Relaxed point defects in Fe3Co (Fm-3m)

Each is one defect in a periodic cell, named by the atoms that it adds and removes. Nearby atoms may have rearranged, and its site needn't be the most stable one. Unless it was free, the lattice is the bulk crystal's, which may come from another functional.

Cu in place of one Fe atom (Co16CuFe47, net moment 155.6 μB), relaxed in r2SCAN:
64
Lattice="-5.6765 5.6765 -5.6765 5.6765 5.6765 -5.6765 5.6765 -5.6765 -5.6765" pbc="T T T"
Fe 4.258 4.258 -12.772
Fe 2.835 2.835 -11.353
Co 5.676 2.838 -11.353
Co 2.838 5.676 -11.353
Fe 1.423 1.423 -9.93
Fe 4.258 1.419 -9.934
Fe 7.095 1.419 -9.934
Fe 1.419 4.258 -9.934
Fe 4.258 4.258 -9.934
Fe 1.419 7.095 -9.934
Co 0 0 -8.52
Fe 2.835 0 -8.518
Co 5.676 0 -8.515
Fe 8.518 0 -8.518
Fe 0 2.835 -8.518
Co 2.838 2.838 -8.515
Fe 5.676 2.841 -8.512
Co 0 5.676 -8.515
Fe 2.841 5.676 -8.512
Fe 0 8.518 -8.518
Fe 1.419 -1.419 -7.095
Fe 4.258 -1.419 -7.095
Fe 7.095 -1.419 -7.095
Fe -1.419 1.419 -7.095
Fe 1.419 1.419 -7.095
Fe 4.258 1.419 -7.095
Fe 7.095 1.419 -7.095
Fe -1.419 4.258 -7.095
Fe 1.419 4.258 -7.095
Fe 4.253 4.253 -7.1
Fe -1.419 7.095 -7.095
Fe 1.419 7.095 -7.095
Fe 2.841 -2.841 -5.676
Co 5.676 -2.843 -5.676
Fe 0 0 -5.676
Co 2.838 0 -5.676
Fe 5.676 0 -5.676
Fe -2.841 2.841 -5.676
Co 0 2.838 -5.676
Fe 2.841 2.841 -5.676
Co 5.676 2.843 -5.676
Co -2.843 5.676 -5.676
Fe 0 5.676 -5.676
Co 2.843 5.676 -5.676
Fe 4.253 -4.253 -4.253
Fe 1.419 -1.419 -4.258
Fe 4.258 -1.419 -4.258
Fe -1.419 1.419 -4.258
Fe 1.419 1.419 -4.258
Fe 4.258 1.419 -4.258
Fe -4.253 4.253 -4.253
Fe -1.419 4.258 -4.258
Fe 1.419 4.258 -4.258
Fe 4.253 4.253 -4.253
Co 2.838 -2.838 -2.838
Co 0 0 -2.833
Fe 2.835 0 -2.835
Co -2.838 2.838 -2.838
Fe 0 2.835 -2.835
Co 2.838 2.838 -2.838
Fe 1.423 -1.423 -1.423
Fe -1.423 1.423 -1.423
Fe 1.423 1.423 -1.423
Cu 0 0 0

Cu in place of one Co atom (Co15CuFe48, net moment 156.6 μB), relaxed in r2SCAN:
64
Lattice="-5.6765 5.6765 -5.6765 5.6765 5.6765 -5.6765 5.6765 -5.6765 -5.6765" pbc="T T T"
Co 5.675 5.675 -14.191
Fe 1.422 1.422 -12.774
Fe 4.254 1.422 -12.774
Fe 1.422 4.254 -12.774
Fe 4.254 4.254 -12.774
Co 8.515 0.001 -11.352
Co 5.678 2.838 -11.354
Co 2.838 5.678 -11.354
Co 0.001 8.515 -11.352
Fe 2.838 2.838 -11.336
Fe 1.394 1.394 -9.959
Fe 4.283 1.394 -9.959
Fe 1.394 4.283 -9.959
Fe 4.283 4.283 -9.959
Fe 1.422 -1.421 -9.931
Fe 4.254 -1.421 -9.931
Fe -1.421 1.422 -9.931
Fe 7.097 1.422 -9.931
Fe -1.421 4.254 -9.931
Fe 7.097 4.254 -9.931
Fe 1.422 7.097 -9.931
Fe 4.254 7.097 -9.931
Fe 2.838 0.017 -8.515
Co 5.678 -0.001 -8.515
Fe 8.515 0 -8.515
Fe 0.017 2.838 -8.515
Cu 2.838 2.838 -8.515
Fe 5.66 2.838 -8.515
Co -0.001 5.678 -8.515
Fe 2.838 5.66 -8.515
Fe 0 8.515 -8.515
Fe 1.422 -1.421 -7.099
Fe 4.254 -1.421 -7.099
Fe -1.421 1.422 -7.099
Fe 1.394 1.394 -7.07
Fe 4.283 1.394 -7.07
Fe 7.097 1.422 -7.099
Fe -1.421 4.254 -7.099
Fe 1.394 4.283 -7.07
Fe 4.283 4.283 -7.07
Fe 7.097 4.254 -7.099
Fe 1.422 7.097 -7.099
Fe 4.254 7.097 -7.099
Fe 2.838 -2.838 -5.676
Co 5.675 -2.838 -5.678
Fe 0 0 -5.676
Co 2.838 -0.001 -5.675
Fe 5.676 0 -5.676
Fe -2.838 2.838 -5.676
Co -0.001 2.838 -5.675
Fe 2.838 2.838 -5.693
Co -2.838 5.675 -5.678
Fe 0 5.676 -5.676
Fe 1.422 1.422 -4.256
Fe 4.254 1.422 -4.256
Fe 1.422 4.254 -4.256
Fe 4.254 4.254 -4.256
Co 2.838 -2.838 -2.838
Co 0.001 0.001 -2.838
Fe 2.838 0 -2.838
Co -2.838 2.838 -2.838
Fe 0 2.838 -2.838
Co 2.838 2.838 -2.838
Fe 0 0 0

Sb in place of one Fe atom (Co16Fe47Sb, net moment 152.8 μB), relaxed in r2SCAN:
64
Lattice="-5.6765 5.6765 -5.6765 5.6765 5.6765 -5.6765 5.6765 -5.6765 -5.6765" pbc="T T T"
Co 5.628 5.628 -14.143
Fe 7.101 4.247 -12.762
Fe 4.256 4.256 -12.771
Fe 4.247 7.101 -12.762
Fe 5.679 0.002 -11.351
Co 5.684 2.838 -11.353
Fe 8.513 2.836 -11.351
Fe 2.882 2.882 -11.397
Fe 0.002 5.679 -11.351
Co 2.838 5.684 -11.353
Fe 2.836 8.513 -11.351
Sb 1.419 1.419 -9.934
Fe 4.272 1.419 -9.934
Fe 7.096 1.419 -9.934
Fe 9.919 1.419 -9.934
Fe 1.419 4.272 -9.934
Fe 4.267 4.267 -9.94
Fe 1.419 7.096 -9.934
Fe 1.419 9.919 -9.934
Fe 2.882 -0.044 -8.471
Co 5.684 0 -8.515
Fe 8.513 0.002 -8.517
Fe 5.679 2.836 -8.517
Co 8.507 2.838 -8.515
Fe -0.044 2.882 -8.471
Co 2.886 2.886 -8.467
Co 0 5.684 -8.515
Fe 2.836 5.679 -8.517
Fe 0.002 8.513 -8.517
Co 2.838 8.507 -8.515
Fe 4.256 -1.418 -7.097
Fe 7.101 -1.409 -7.106
Fe 1.419 1.419 -7.081
Fe 4.267 1.413 -7.086
Fe 7.096 1.419 -7.096
Fe 7.09 4.247 -7.106
Fe -1.418 4.256 -7.097
Fe 1.413 4.267 -7.086
Fe 4.258 4.258 -7.095
Fe -1.409 7.101 -7.106
Fe 1.419 7.096 -7.096
Fe 4.247 7.09 -7.106
Co 5.628 -2.79 -5.725
Fe 0.002 0.002 -5.674
Co 2.838 0 -5.669
Co 0 2.838 -5.669
Fe 2.836 2.836 -5.674
Co 5.676 2.83 -5.677
Co -2.79 5.628 -5.725
Fe 5.632 5.632 -5.72
Co 2.83 5.676 -5.677
Fe 1.419 -1.419 -4.257
Fe 4.247 -1.409 -4.252
Fe -1.419 1.419 -4.257
Fe 1.419 1.419 -4.257
Fe 4.257 1.419 -4.257
Fe -1.409 4.247 -4.252
Fe 4.247 4.247 -4.263
Fe 1.419 4.257 -4.257
Co 0 0 -2.846
Fe 2.836 0.002 -2.84
Fe 0.002 2.836 -2.84
Co 2.838 2.838 -2.846
Fe 1.419 1.419 -1.434

Sb in place of one Co atom (Co15Fe48Sb, net moment 153.9 μB), relaxed in r2SCAN:
64
Lattice="-5.6765 5.6765 -5.6765 5.6765 5.6765 -5.6765 5.6765 -5.6765 -5.6765" pbc="T T T"
Fe 4.255 4.255 -15.604
Co 5.664 5.664 -14.191
Fe 7.098 1.425 -12.775
Fe 4.255 4.255 -12.778
Fe 7.098 4.251 -12.775
Fe 1.425 7.098 -12.775
Fe 4.251 7.098 -12.775
Co 5.689 2.838 -11.365
Co 2.838 5.689 -11.365
Co 8.515 0.012 -11.341
Fe 2.838 2.838 -11.341
Co 0.012 8.515 -11.341
Fe 1.362 1.362 -9.991
Fe 4.315 1.362 -9.991
Fe 1.362 4.315 -9.991
Fe 4.315 4.315 -9.991
Fe 7.098 -1.422 -9.928
Fe 7.102 1.422 -9.931
Fe 9.928 1.422 -9.931
Fe -1.422 7.098 -9.928
Fe 1.422 7.102 -9.931
Fe 1.422 9.928 -9.931
Fe 2.838 0.012 -8.515
Co 5.689 -0.012 -8.515
Fe 8.515 0 -8.515
Fe 0.012 2.838 -8.515
Sb 2.838 2.838 -8.515
Fe 5.664 2.838 -8.515
Co -0.012 5.689 -8.515
Fe 2.838 5.664 -8.515
Fe 0 8.515 -8.515
Fe 4.255 -4.251 -7.098
Fe 4.255 -1.425 -7.098
Fe 7.098 -1.422 -7.102
Fe -4.251 4.255 -7.098
Fe -1.425 4.255 -7.098
Fe -1.422 7.098 -7.102
Fe 1.362 1.362 -7.038
Fe 4.315 1.362 -7.038
Fe 1.362 4.315 -7.038
Fe 4.315 4.315 -7.038
Fe 2.838 -2.838 -5.676
Co 5.664 -2.838 -5.689
Fe 0 0 -5.676
Co 2.838 -0.012 -5.664
Fe 5.676 0 -5.676
Fe -2.838 2.838 -5.676
Co -0.012 2.838 -5.664
Fe 2.838 2.838 -5.689
Co -2.838 5.664 -5.689
Fe 0 5.676 -5.676
Fe 1.425 -1.422 -4.255
Fe 4.251 -1.422 -4.255
Fe -1.422 1.425 -4.255
Fe 1.422 1.422 -4.251
Fe -1.422 4.251 -4.255
Co 2.838 -2.838 -2.838
Co 0.012 0.012 -2.838
Fe 2.838 0 -2.838
Co -2.838 2.838 -2.838
Fe 0 2.838 -2.838
Co 2.838 2.838 -2.838
Fe 1.422 1.422 -1.425
Fe 0 0 0

Ga in place of one Fe atom (Co16Fe47Ga, net moment 154.8 μB), relaxed in r2SCAN:
64
Lattice="-5.6765 5.6765 -5.6765 5.6765 5.6765 -5.6765 5.6765 -5.6765 -5.6765" pbc="T T T"
Fe 4.258 4.258 -12.77
Fe 2.836 2.836 -11.353
Co 5.676 2.838 -11.353
Co 2.838 5.676 -11.353
Fe 1.437 1.437 -9.916
Fe 4.259 1.418 -9.935
Fe 7.094 1.418 -9.935
Fe 1.418 4.259 -9.935
Fe 4.258 4.258 -9.936
Fe 1.418 7.094 -9.935
Co 0 0 -8.524
Fe 2.836 0 -8.517
Co 5.676 0 -8.515
Fe 8.517 0 -8.517
Fe 0 2.836 -8.517
Co 2.838 2.838 -8.515
Fe 5.676 2.84 -8.513
Co 0 5.676 -8.515
Fe 2.84 5.676 -8.513
Fe 0 8.517 -8.517
Fe 1.418 -1.418 -7.094
Fe 4.258 -1.417 -7.095
Fe 7.095 -1.417 -7.095
Fe -1.418 1.418 -7.094
Fe 1.418 1.418 -7.094
Fe 4.258 1.417 -7.095
Fe 7.095 1.417 -7.095
Fe 4.239 4.239 -7.114
Fe -1.417 4.258 -7.095
Fe 1.417 4.258 -7.095
Fe -1.417 7.095 -7.095
Fe 1.417 7.095 -7.095
Fe 2.84 -2.84 -5.676
Co 5.676 -2.848 -5.676
Fe 0 0 -5.676
Co 2.838 0 -5.676
Fe 5.676 0 -5.676
Fe -2.84 2.84 -5.676
Co 0 2.838 -5.676
Fe 2.84 2.84 -5.676
Co 5.676 2.848 -5.676
Co -2.848 5.676 -5.676
Fe 0 5.676 -5.676
Co 2.848 5.676 -5.676
Fe 1.418 -1.418 -4.259
Fe 4.258 -1.417 -4.258
Fe -1.418 1.418 -4.259
Fe 1.418 1.418 -4.259
Fe 4.258 1.417 -4.258
Fe -1.417 4.258 -4.258
Fe 1.417 4.258 -4.258
Fe 4.239 -4.239 -4.239
Fe -4.239 4.239 -4.239
Fe 4.239 4.239 -4.239
Co 2.838 -2.838 -2.838
Co 0 0 -2.829
Fe 2.836 0 -2.836
Co -2.838 2.838 -2.838
Fe 0 2.836 -2.836
Co 2.838 2.838 -2.838
Fe 1.437 -1.437 -1.437
Fe -1.437 1.437 -1.437
Fe 1.437 1.437 -1.437
Ga 0 0 0

Ga in place of one Co atom (Co15Fe48Ga, net moment 155.1 μB), relaxed in r2SCAN:
64
Lattice="-5.6765 5.6765 -5.6765 5.6765 5.6765 -5.6765 5.6765 -5.6765 -5.6765" pbc="T T T"
Co 5.671 5.671 -14.191
Fe 1.422 1.422 -12.772
Fe 4.255 1.422 -12.772
Fe 1.422 4.255 -12.772
Fe 4.255 4.255 -12.772
Co 5.682 2.838 -11.358
Co 2.838 5.682 -11.358
Co 8.515 0.005 -11.348
Fe 2.838 2.838 -11.329
Co 0.005 8.515 -11.348
Fe 1.395 1.395 -9.958
Fe 4.282 1.395 -9.958
Fe 1.395 4.282 -9.958
Fe 4.282 4.282 -9.958
Fe 1.422 -1.419 -9.931
Fe 4.255 -1.419 -9.931
Fe -1.419 1.422 -9.931
Fe 7.096 1.422 -9.931
Fe -1.419 4.255 -9.931
Fe 7.096 4.255 -9.931
Fe 1.422 7.096 -9.931
Fe 4.255 7.096 -9.931
Fe 2.838 0.024 -8.515
Co 5.682 -0.005 -8.515
Fe 8.515 0 -8.515
Fe 0.024 2.838 -8.515
Ga 2.838 2.838 -8.515
Fe 5.653 2.838 -8.515
Co -0.005 5.682 -8.515
Fe 2.838 5.653 -8.515
Fe 0 8.515 -8.515
Fe 1.422 -1.419 -7.098
Fe 4.255 -1.419 -7.098
Fe -1.419 1.422 -7.098
Fe 1.395 1.395 -7.071
Fe 4.282 1.395 -7.071
Fe 7.096 1.422 -7.098
Fe -1.419 4.255 -7.098
Fe 1.395 4.282 -7.071
Fe 4.282 4.282 -7.071
Fe 7.096 4.255 -7.098
Fe 1.422 7.096 -7.098
Fe 4.255 7.096 -7.098
Fe 2.838 -2.838 -5.676
Co 5.671 -2.838 -5.682
Fe 0 0 -5.676
Co 2.838 -0.005 -5.671
Fe 5.676 0 -5.676
Fe -2.838 2.838 -5.676
Co -0.005 2.838 -5.671
Fe 2.838 2.838 -5.7
Co -2.838 5.671 -5.682
Fe 0 5.676 -5.676
Fe 1.422 1.422 -4.257
Fe 4.255 1.422 -4.257
Fe 1.422 4.255 -4.257
Fe 4.255 4.255 -4.257
Co 2.838 -2.838 -2.838
Co 0.005 0.005 -2.838
Fe 2.838 0 -2.838
Co -2.838 2.838 -2.838
Fe 0 2.838 -2.838
Co 2.838 2.838 -2.838
Fe 0 0 0

Ag in place of one Fe atom (AgCo16Fe47, net moment 156.1 μB), relaxed in r2SCAN:
64
Lattice="-5.6765 5.6765 -5.6765 5.6765 5.6765 -5.6765 5.6765 -5.6765 -5.6765" pbc="T T T"
Fe 4.262 4.262 -12.768
Fe 2.842 2.842 -11.353
Co 5.676 2.838 -11.353
Co 2.838 5.676 -11.353
Fe 4.261 1.415 -9.938
Fe 7.092 1.415 -9.938
Fe 1.469 1.469 -9.884
Fe 1.415 4.261 -9.938
Fe 4.262 4.262 -9.938
Fe 1.415 7.092 -9.938
Co 0 0 -8.517
Fe 2.842 0 -8.511
Co 5.676 0 -8.515
Fe 8.511 0 -8.511
Fe 0 2.842 -8.511
Co 2.838 2.838 -8.515
Fe 5.676 2.835 -8.518
Co 0 5.676 -8.515
Fe 2.835 5.676 -8.518
Fe 0 8.511 -8.511
Fe 1.415 -1.415 -7.092
Fe 4.262 -1.415 -7.091
Fe 7.091 -1.415 -7.091
Fe -1.415 1.415 -7.092
Fe 1.415 1.415 -7.092
Fe 4.262 1.415 -7.091
Fe 7.091 1.415 -7.091
Fe 4.208 4.208 -7.145
Fe -1.415 4.262 -7.091
Fe 1.415 4.262 -7.091
Fe -1.415 7.091 -7.091
Fe 1.415 7.091 -7.091
Fe 2.835 -2.835 -5.676
Co 5.676 -2.84 -5.676
Fe 0 0 -5.676
Co 2.838 0 -5.676
Fe 5.676 0 -5.676
Fe -2.835 2.835 -5.676
Co 0 2.838 -5.676
Fe 2.835 2.835 -5.676
Co 5.676 2.84 -5.676
Co -2.84 5.676 -5.676
Fe 0 5.676 -5.676
Co 2.84 5.676 -5.676
Fe 1.415 -1.415 -4.261
Fe 4.262 -1.415 -4.262
Fe -1.415 1.415 -4.261
Fe 1.415 1.415 -4.261
Fe 4.262 1.415 -4.262
Fe -1.415 4.262 -4.262
Fe 1.415 4.262 -4.262
Fe 4.208 -4.208 -4.208
Fe -4.208 4.208 -4.208
Fe 4.208 4.208 -4.208
Co 2.838 -2.838 -2.838
Co 0 0 -2.836
Fe 2.842 0 -2.842
Co -2.838 2.838 -2.838
Fe 0 2.842 -2.842
Co 2.838 2.838 -2.838
Fe 1.469 -1.469 -1.469
Fe -1.469 1.469 -1.469
Fe 1.469 1.469 -1.469
Ag 0 0 0

Ag in place of one Co atom (AgCo15Fe48, net moment 156.7 μB), relaxed in r2SCAN:
64
Lattice="-5.6765 5.6765 -5.6765 5.6765 5.6765 -5.6765 5.6765 -5.6765 -5.6765" pbc="T T T"
Co 5.67 5.67 -14.191
Fe 4.252 4.252 -12.777
Co 5.683 2.838 -11.36
Co 2.838 5.683 -11.36
Co 8.515 0.007 -11.346
Fe 2.838 2.838 -11.349
Co 0.007 8.515 -11.346
Fe 1.361 1.361 -9.992
Fe 4.315 1.361 -9.992
Fe 1.361 4.315 -9.992
Fe 4.315 4.315 -9.992
Fe 7.1 1.424 -9.929
Fe 1.424 7.1 -9.929
Fe 2.838 0.004 -8.515
Co 5.683 -0.007 -8.515
Fe 8.515 0 -8.515
Fe 0.004 2.838 -8.515
Ag 2.838 2.838 -8.515
Fe 5.672 2.838 -8.515
Co -0.007 5.683 -8.515
Fe 2.838 5.672 -8.515
Fe 0 8.515 -8.515
Fe 1.424 -1.424 -7.101
Fe 4.252 -1.424 -7.101
Fe 7.101 -1.424 -7.1
Fe -1.424 1.424 -7.101
Fe 7.1 1.424 -7.101
Fe -1.424 4.252 -7.101
Fe -1.424 7.101 -7.1
Fe 1.424 7.1 -7.101
Fe 1.361 1.361 -7.038
Fe 4.315 1.361 -7.038
Fe 1.361 4.315 -7.038
Fe 4.315 4.315 -7.038
Fe 2.838 -2.838 -5.676
Co 5.67 -2.838 -5.683
Fe 0 0 -5.676
Co 2.838 -0.007 -5.67
Fe 5.676 0 -5.676
Fe -2.838 2.838 -5.676
Co -0.007 2.838 -5.67
Fe 2.838 2.838 -5.681
Co -2.838 5.67 -5.683
Fe 0 5.676 -5.676
Fe 4.253 -4.252 -4.252
Fe 1.424 -1.424 -4.252
Fe 4.253 -1.424 -4.252
Fe -1.424 1.424 -4.252
Fe 1.424 1.424 -4.253
Fe 4.252 1.424 -4.253
Fe -4.252 4.253 -4.252
Fe -1.424 4.253 -4.252
Fe 1.424 4.252 -4.253
Fe 4.252 4.252 -4.253
Co 2.838 -2.838 -2.838
Co 0.007 0.007 -2.838
Fe 2.838 0 -2.838
Co -2.838 2.838 -2.838
Fe 0 2.838 -2.838
Co 2.838 2.838 -2.838
Fe 1.424 -1.424 -1.424
Fe -1.424 1.424 -1.424
Fe 1.424 1.424 -1.424
Fe 0 0 0

Bi in place of one Fe atom (BiCo16Fe47, net moment 152.9 μB), relaxed in r2SCAN:
64
Lattice="-5.6765 5.6765 -5.6765 5.6765 5.6765 -5.6765 5.6765 -5.6765 -5.6765" pbc="T T T"
Co 5.611 5.611 -14.125
Fe 7.101 4.245 -12.759
Fe 4.258 4.258 -12.772
Fe 4.245 7.101 -12.759
Fe 5.682 0.002 -11.351
Co 5.687 2.839 -11.353
Fe 8.509 2.836 -11.351
Fe 2.899 2.899 -11.414
Fe 0.002 5.682 -11.351
Co 2.839 5.687 -11.353
Fe 2.836 8.509 -11.351
Bi 1.419 1.419 -9.934
Fe 4.291 1.419 -9.934
Fe 7.096 1.419 -9.934
Fe 9.9 1.419 -9.934
Fe 1.419 4.291 -9.934
Fe 4.27 4.27 -9.94
Fe 1.419 7.096 -9.934
Fe 1.419 9.9 -9.934
Fe 2.899 -0.061 -8.454
Co 5.687 0 -8.514
Fe 8.509 0.002 -8.517
Fe 5.682 2.836 -8.517
Co 8.504 2.839 -8.514
Fe -0.061 2.899 -8.454
Co 0 5.687 -8.514
Fe 2.836 5.682 -8.517
Fe 0.002 8.509 -8.517
Co 2.839 8.504 -8.514
Co 2.904 2.904 -8.449
Fe 4.258 -1.42 -7.095
Fe 7.101 -1.407 -7.108
Fe 1.419 1.419 -7.062
Fe 4.27 1.413 -7.083
Fe 7.096 1.419 -7.096
Fe 7.09 4.245 -7.108
Fe -1.42 4.258 -7.095
Fe 1.413 4.27 -7.083
Fe 4.257 4.257 -7.096
Fe -1.407 7.101 -7.108
Fe 1.419 7.096 -7.096
Fe 4.245 7.09 -7.108
Co 5.611 -2.772 -5.742
Fe 0.002 0.002 -5.671
Co 2.839 0 -5.666
Co 0 2.839 -5.666
Fe 2.836 2.836 -5.671
Co 5.676 2.827 -5.677
Co -2.772 5.611 -5.742
Fe 5.616 5.616 -5.737
Co 2.827 5.676 -5.677
Fe 1.419 -1.419 -4.257
Fe 4.245 -1.407 -4.252
Fe -1.419 1.419 -4.257
Fe 1.419 1.419 -4.257
Fe 4.257 1.419 -4.257
Fe -1.407 4.245 -4.252
Fe 4.245 4.245 -4.263
Fe 1.419 4.257 -4.257
Co 0 0 -2.849
Fe 2.836 0.002 -2.844
Fe 0.002 2.836 -2.844
Co 2.839 2.839 -2.849
Fe 1.419 1.419 -1.453

Bi in place of one Co atom (BiCo15Fe48, net moment 153.9 μB), relaxed in r2SCAN:
64
Lattice="-5.6765 5.6765 -5.6765 5.6765 5.6765 -5.6765 5.6765 -5.6765 -5.6765" pbc="T T T"
Fe 4.255 4.255 -15.601
Co 5.662 5.662 -14.191
Fe 7.098 1.429 -12.775
Fe 7.098 4.248 -12.775
Fe 4.255 4.255 -12.782
Fe 1.429 7.098 -12.775
Fe 4.248 7.098 -12.775
Fe 2.838 2.838 -11.361
Co 5.691 2.838 -11.367
Co 2.838 5.691 -11.367
Co 8.515 0.014 -11.339
Co 0.014 8.515 -11.339
Fe 1.346 1.346 -10.007
Fe 4.33 1.346 -10.007
Fe 1.346 4.33 -10.007
Fe 4.33 4.33 -10.007
Fe 7.098 -1.422 -9.924
Fe 7.105 1.422 -9.931
Fe 9.924 1.422 -9.931
Fe -1.422 7.098 -9.924
Fe 1.422 7.105 -9.931
Fe 1.422 9.924 -9.931
Fe 2.838 -0.008 -8.515
Co 5.691 -0.014 -8.515
Fe 8.515 0 -8.515
Fe -0.008 2.838 -8.515
Bi 2.838 2.838 -8.515
Fe 5.684 2.838 -8.515
Co -0.014 5.691 -8.515
Fe 2.838 5.684 -8.515
Fe 0 8.515 -8.515
Fe 4.255 -4.248 -7.098
Fe 4.255 -1.429 -7.098
Fe 7.098 -1.422 -7.105
Fe -4.248 4.255 -7.098
Fe -1.429 4.255 -7.098
Fe -1.422 7.098 -7.105
Fe 1.346 1.346 -7.023
Fe 4.33 1.346 -7.023
Fe 1.346 4.33 -7.023
Fe 4.33 4.33 -7.023
Fe 2.838 -2.838 -5.676
Co 5.662 -2.838 -5.691
Fe 0 0 -5.676
Co 2.838 -0.014 -5.662
Fe 5.676 0 -5.676
Fe -2.838 2.838 -5.676
Co -0.014 2.838 -5.662
Fe 2.838 2.838 -5.669
Co -2.838 5.662 -5.691
Fe 0 5.676 -5.676
Fe 1.429 -1.422 -4.255
Fe 4.248 -1.422 -4.255
Fe -1.422 1.429 -4.255
Fe -1.422 4.248 -4.255
Fe 1.422 1.422 -4.248
Co 2.838 -2.838 -2.838
Co 0.014 0.014 -2.838
Fe 2.838 0 -2.838
Co -2.838 2.838 -2.838
Fe 0 2.838 -2.838
Co 2.838 2.838 -2.838
Fe 1.422 1.422 -1.429
Fe 0 0 0

As in place of one Fe atom (AsCo16Fe47, net moment 154.9 μB), relaxed in r2SCAN:
64
Lattice="-5.6765 5.6765 -5.6765 5.6765 5.6765 -5.6765 5.6765 -5.6765 -5.6765" pbc="T T T"
Fe 4.257 4.257 -12.767
Fe 2.834 2.834 -11.353
Co 5.676 2.838 -11.353
Co 2.838 5.676 -11.353
Fe 1.441 1.441 -9.912
Fe 4.262 1.42 -9.933
Fe 7.091 1.42 -9.933
Fe 1.42 4.262 -9.933
Fe 4.257 4.257 -9.939
Fe 1.42 7.091 -9.933
Co 0 0 -8.507
Fe 2.834 0 -8.519
Co 5.676 0 -8.515
Fe 8.519 0 -8.519
Fe 0 2.834 -8.519
Co 2.838 2.838 -8.515
Fe 5.676 2.843 -8.51
Co 0 5.676 -8.515
Fe 2.843 5.676 -8.51
Fe 0 8.519 -8.519
Fe 1.42 -1.42 -7.091
Fe 4.257 -1.414 -7.096
Fe 7.096 -1.414 -7.096
Fe -1.42 1.42 -7.091
Fe 1.42 1.42 -7.091
Fe 4.257 1.414 -7.096
Fe 7.096 1.414 -7.096
Fe 4.235 4.235 -7.117
Fe -1.414 4.257 -7.096
Fe 1.414 4.257 -7.096
Fe -1.414 7.096 -7.096
Fe 1.414 7.096 -7.096
Fe 2.843 -2.843 -5.676
Co 5.676 -2.83 -5.676
Fe 0 0 -5.676
Co 2.838 0 -5.676
Fe 5.676 0 -5.676
Fe -2.843 2.843 -5.676
Co 0 2.838 -5.676
Fe 2.843 2.843 -5.676
Co 5.676 2.83 -5.676
Co -2.83 5.676 -5.676
Fe 0 5.676 -5.676
Co 2.83 5.676 -5.676
Fe 1.42 -1.42 -4.262
Fe 4.257 -1.414 -4.257
Fe -1.42 1.42 -4.262
Fe 1.42 1.42 -4.262
Fe 4.257 1.414 -4.257
Fe -1.414 4.257 -4.257
Fe 1.414 4.257 -4.257
Fe 4.235 -4.235 -4.235
Fe -4.235 4.235 -4.235
Fe 4.235 4.235 -4.235
Co 2.838 -2.838 -2.838
Co 0 0 -2.846
Fe 2.834 0 -2.834
Co -2.838 2.838 -2.838
Fe 0 2.834 -2.834
Co 2.838 2.838 -2.838
Fe 1.441 -1.441 -1.441
Fe -1.441 1.441 -1.441
Fe 1.441 1.441 -1.441
As 0 0 0

As in place of one Co atom (AsCo15Fe48, net moment 154.4 μB), relaxed in r2SCAN:
64
Lattice="-5.6765 5.6765 -5.6765 5.6765 5.6765 -5.6765 5.6765 -5.6765 -5.6765" pbc="T T T"
Fe 4.256 4.256 -15.608
Co 5.672 5.672 -14.191
Fe 7.097 1.422 -12.773
Fe 4.256 4.256 -12.775
Fe 7.097 4.255 -12.773
Fe 1.422 7.097 -12.773
Fe 4.255 7.097 -12.773
Co 5.681 2.838 -11.358
Co 2.838 5.681 -11.358
Co 8.515 0.005 -11.348
Fe 2.838 2.838 -11.334
Co 0.005 8.515 -11.348
Fe 1.392 1.392 -9.961
Fe 4.285 1.392 -9.961
Fe 1.392 4.285 -9.961
Fe 4.285 4.285 -9.961
Fe 7.097 -1.42 -9.931
Fe 7.098 1.42 -9.933
Fe 9.931 1.42 -9.933
Fe -1.42 7.097 -9.931
Fe 1.42 7.098 -9.933
Fe 1.42 9.931 -9.933
Fe 2.838 0.019 -8.515
Co 5.681 -0.005 -8.515
Fe 8.515 0 -8.515
Fe 0.019 2.838 -8.515
As 2.838 2.838 -8.515
Fe 5.658 2.838 -8.515
Co -0.005 5.681 -8.515
Fe 2.838 5.658 -8.515
Fe 0 8.515 -8.515
Fe 4.256 -4.255 -7.097
Fe 4.256 -1.422 -7.097
Fe 7.097 -1.42 -7.098
Fe 1.392 1.392 -7.068
Fe 4.285 1.392 -7.068
Fe -4.255 4.256 -7.097
Fe -1.422 4.256 -7.097
Fe 1.392 4.285 -7.068
Fe 4.285 4.285 -7.068
Fe -1.42 7.097 -7.098
Fe 2.838 -2.838 -5.676
Co 5.672 -2.838 -5.681
Fe 0 0 -5.676
Co 2.838 -0.005 -5.672
Fe 5.676 0 -5.676
Fe -2.838 2.838 -5.676
Co -0.005 2.838 -5.672
Fe 2.838 2.838 -5.695
Co -2.838 5.672 -5.681
Fe 0 5.676 -5.676
Fe 1.422 -1.42 -4.256
Fe 4.255 -1.42 -4.256
Fe -1.42 1.422 -4.256
Fe 1.42 1.42 -4.255
Fe -1.42 4.255 -4.256
Co 2.838 -2.838 -2.838
Co 0.005 0.005 -2.838
Fe 2.838 0 -2.838
Co -2.838 2.838 -2.838
Fe 0 2.838 -2.838
Co 2.838 2.838 -2.838
Fe 1.42 1.42 -1.422
Fe 0 0 0
